Relaxed point defects in Sr3BiN (Pm-3m)

Each is one defect in a periodic cell, named by the atoms that it adds and removes. Nearby atoms may have rearranged, and its site needn't be the most stable one. Unless it was free, the lattice is the bulk crystal's, which may come from another functional.

One Sr vacancy (Bi12N12Sr35, net moment 0.9 μB), relaxed in r2SCAN:
59
Lattice="5.2234 10.4468 5.2234 5.2234 5.2234 -10.4468 -15.6702 0 15.6702" pbc="T T T"
Sr 2.819 5.326 -7.835
Sr 2.799 7.838 -5.308
Bi 5.234 10.53 -5.14
Sr -2.591 5.227 -2.597
Sr 2.612 5.223 -2.612
N 2.635 7.852 -2.632
Sr 2.651 10.451 -2.624
N 7.863 13.081 -2.604
Bi -0.004 5.309 -0.092
Sr 2.575 7.82 -0.01
Bi 5.223 10.447 0
Sr -2.453 2.615 0.08
Sr -5.239 2.62 2.621
N -2.835 2.613 2.609
Sr -2.415 5.133 2.606
Sr 2.405 5.121 2.612
N -2.588 7.813 2.626
N 2.584 7.813 2.604
Sr -0.003 7.89 2.61
Sr 2.626 10.45 2.624
N 2.626 13.057 2.617
Sr 5.226 13.067 2.562
Sr -5.223 7.765 2.678
Bi -5.215 0.008 5.223
Bi -5.223 5.223 5.223
Sr -2.587 7.82 5.219
Sr 2.612 7.835 5.223
Bi 0.007 10.458 5.216
Sr -2.601 13.059 5.219
Bi 0.003 15.662 5.221
N -7.859 2.634 7.821
Sr -5.224 2.682 7.769
Sr -8.031 5.314 7.84
N -7.612 7.834 7.838
Sr -5.208 7.827 7.826
N -2.565 7.853 7.846
Sr -2.612 10.447 7.835
Sr -5.267 12.98 7.82
N -2.659 13.041 7.824
Sr 0.043 7.914 7.851
Sr -7.835 2.612 10.447
Bi -5.226 5.232 10.449
Sr -7.994 7.832 10.367
Sr -13.022 2.627 10.457
Bi -10.442 5.137 10.539
Sr -2.622 7.834 10.451
Bi -5.23 10.436 10.455
Sr -2.636 13.073 10.451
Sr -7.856 5.22 13.044
Sr -7.849 10.444 13.046
N -13.081 2.595 13.079
Sr -10.449 7.826 13.108
N -7.85 7.836 13.054
Sr -5.223 7.835 13.058
Sr -5.22 13.003 13.061
Bi -10.455 5.215 15.671
Sr -13.246 2.609 15.754
Sr -7.874 10.443 18.294
Bi -10.457 10.363 20.81
